Relaxed point defects in Cu2HgGeSeS3 (Cm)

Each is one defect in a periodic cell, named by the atoms that it adds and removes. Nearby atoms may have rearranged, and its site needn't be the most stable one. Unless it was free, the lattice is the bulk crystal's, which may come from another functional.

One Se vacancy (Cu16Ge8Hg8S24Se7), relaxed in r2SCAN+rVV10:
63
Lattice="-7.8637 -7.8417 0.0077 7.8637 -7.8417 -0.0077 -7.7535 0 10.5875" pbc="T T T"
Cu 0.081 -13.854 0.048
Cu 0.028 -9.699 0.022
Cu 0.028 -5.984 0.022
Cu 0.081 -1.83 0.048
Cu -3.976 -9.896 0.068
Cu -3.976 -5.788 0.068
S -1.955 -13.937 1.09
S -1.97 -9.597 1.133
S -1.97 -6.087 1.133
S -1.955 -1.746 1.09
S 1.982 -10.001 1.159
S 1.982 -5.683 1.159
S -5.9 -9.868 1.291
S -5.9 -5.815 1.291
Hg -2.002 -11.789 2.48
Ge 1.945 -11.812 2.52
Ge -9.603 -7.842 2.548
Hg -2.002 -3.895 2.48
Ge 1.945 -3.871 2.52
Ge -2.099 -7.842 2.564
Hg 2.06 -7.842 2.605
Hg -6.946 -7.842 3.186
S 0.162 -11.765 3.91
S -3.924 -7.842 3.859
S 4.308 -7.842 3.925
S 0.162 -3.918 3.91
Se -0.189 -7.842 4.027
Se -4.098 -11.761 4.061
Se -4.098 -3.923 4.061
Cu -3.82 -13.867 5.243
Cu -3.795 -9.629 5.223
Cu -3.795 -6.054 5.223
Cu -3.82 -1.816 5.243
Cu 0.068 -9.923 5.254
Cu 0.068 -5.76 5.254
Cu -7.695 -10.152 5.453
Cu -7.695 -5.532 5.453
S -5.813 -13.924 6.382
S -9.731 -9.976 6.418
S -1.899 -9.997 6.423
S -5.787 -9.586 6.401
S -5.787 -6.098 6.401
S -9.731 -5.707 6.418
S -1.899 -5.686 6.423
S -5.813 -1.76 6.382
Hg -5.798 -11.778 7.819
Ge -1.913 -11.769 7.837
Ge -5.88 -7.842 7.845
Ge 2.003 -7.842 7.799
Hg -5.798 -3.905 7.819
Ge -1.913 -3.915 7.837
Hg -9.748 -7.842 7.89
Hg -1.847 -7.842 7.856
S -3.676 -11.803 9.267
Se -11.909 -7.842 9.345
S -7.606 -7.842 9.286
Se -4.03 -7.842 9.33
S 0.281 -7.842 9.25
S -3.676 -3.88 9.267
Se -7.932 -11.774 9.353
Se -7.932 -3.909 9.353
Cu -3.823 -9.941 10.562
Cu -3.823 -5.743 10.562
